Relaxed point defects in HgIn2P4S12 (P2)

Each is one defect in a periodic cell, named by the atoms that it adds and removes. Nearby atoms may have rearranged, and its site needn't be the most stable one. Unless it was free, the lattice is the bulk crystal's, which may come from another functional.

One Hg vacancy (Hg5In12P24S72, charge -2), relaxed in r2SCAN+rVV10:
113
Lattice="2.1362 0 13.183 8.1387 -10.6426 -6.5361 8.1387 10.6426 -6.5361" pbc="T T T"
P 16.262 0.094 -11.954
S 14.326 0.035 -11.403
S 10.214 -6.978 -8.19
S 10.297 -3.598 -8.22
S 13.202 -1.642 -8.206
S 16.204 -0.001 -8.163
S 13.295 1.67 -8.194
S 10.359 7.095 -8.208
P 11.167 -5.308 -7.633
P 14.262 0 -7.626
P 11.188 5.315 -7.638
In 8.138 -7.052 -6.536
Hg 14.208 -3.558 -6.521
In 11.015 -1.708 -6.532
In 8.139 3.345 -6.536
In 14.27 3.358 -6.504
P 11.188 -5.343 -5.404
P 8.121 0.012 -5.417
P 14.195 0.001 -5.389
P 11.22 5.315 -5.408
S 9.096 -8.904 -4.856
S 9.26 -5.336 -4.859
S 9.059 -1.681 -4.855
S 12.272 -0.057 -4.862
S 6.174 0.05 -4.898
S 6.087 3.689 -4.861
S 9.254 5.235 -4.867
S 9.157 9.041 -4.86
S 12.066 -3.572 -4.841
S 15.282 -1.655 -4.829
S 15.198 1.647 -4.805
S 9.1 1.687 -4.844
S 12.217 3.684 -4.833
S 5.117 -1.646 -1.652
S 5.164 1.669 -1.654
S 8.187 -6.975 -1.637
S 5.017 -5.421 -1.644
S 11.154 -5.437 -1.604
S 8.357 -3.568 -1.631
S 14.498 -3.548 -1.588
S 11.252 -1.642 -1.619
S 8.088 0.001 -1.638
S 14.222 0.016 -1.602
S 11.291 1.675 -1.604
S 8.177 3.672 -1.622
S 14.318 3.675 -1.59
S 5.019 5.205 -1.634
S 11.137 5.224 -1.618
S 8.337 7.081 -1.62
P 9.187 -5.347 -1.061
P 6.159 0.029 -1.085
P 9.18 5.305 -1.059
P 12.292 0.034 -1.047
Hg 6.138 -3.573 0.038
In 3.063 -1.555 0.01
In 6.109 3.403 0.046
Hg 12.273 -3.573 0.07
In 9.206 -1.582 0.054
In 15.349 -1.555 0.1
In 12.304 3.402 0.067
In 9.206 9.059 0.055
P 9.226 -5.349 1.171
P 6.12 0.033 1.156
P 12.252 0.028 1.195
P 9.231 5.303 1.169
S 10.225 -6.978 1.746
S 7.258 -5.438 1.715
S 10.055 -3.569 1.741
S 3.914 -3.55 1.698
S 7.159 -1.645 1.726
S 4.19 0.015 1.712
S 10.323 0.001 1.747
S 7.122 1.673 1.716
S 4.091 3.672 1.697
S 10.233 3.669 1.73
S 7.274 5.223 1.728
S 13.393 5.205 1.743
S 10.074 7.079 1.731
S 13.395 -5.422 1.754
S 13.293 -1.649 1.759
S 13.25 1.665 1.766
S 3.126 -1.651 4.935
S 3.214 1.651 4.918
S 6.193 3.687 4.942
S 9.317 -8.901 4.969
S 9.151 -5.336 4.969
S 6.345 -3.57 4.951
S 9.347 -1.677 4.959
S 6.137 -0.056 4.97
S 12.236 0.051 5.005
S 9.311 1.691 4.954
S 12.325 3.691 4.968
S 9.158 5.236 4.977
S 9.252 9.044 4.967
P 7.223 -5.342 5.512
P 4.214 0.002 5.499
P 10.288 0.014 5.524
P 7.192 5.316 5.517
Hg 4.199 -3.558 6.627
In 7.395 -1.708 6.639
In 4.144 3.358 6.618
Hg 10.274 7.102 6.645
P 7.244 -5.309 7.742
P 4.147 -0.001 7.736
P 7.224 5.313 7.748
S 8.196 -6.98 8.298
S 8.115 -3.599 8.329
S 5.206 -1.646 8.312
S 2.205 -0.001 8.275
S 5.115 1.667 8.307
S 8.054 7.094 8.319
S 4.085 0.035 11.514
P 2.15 0.095 12.065
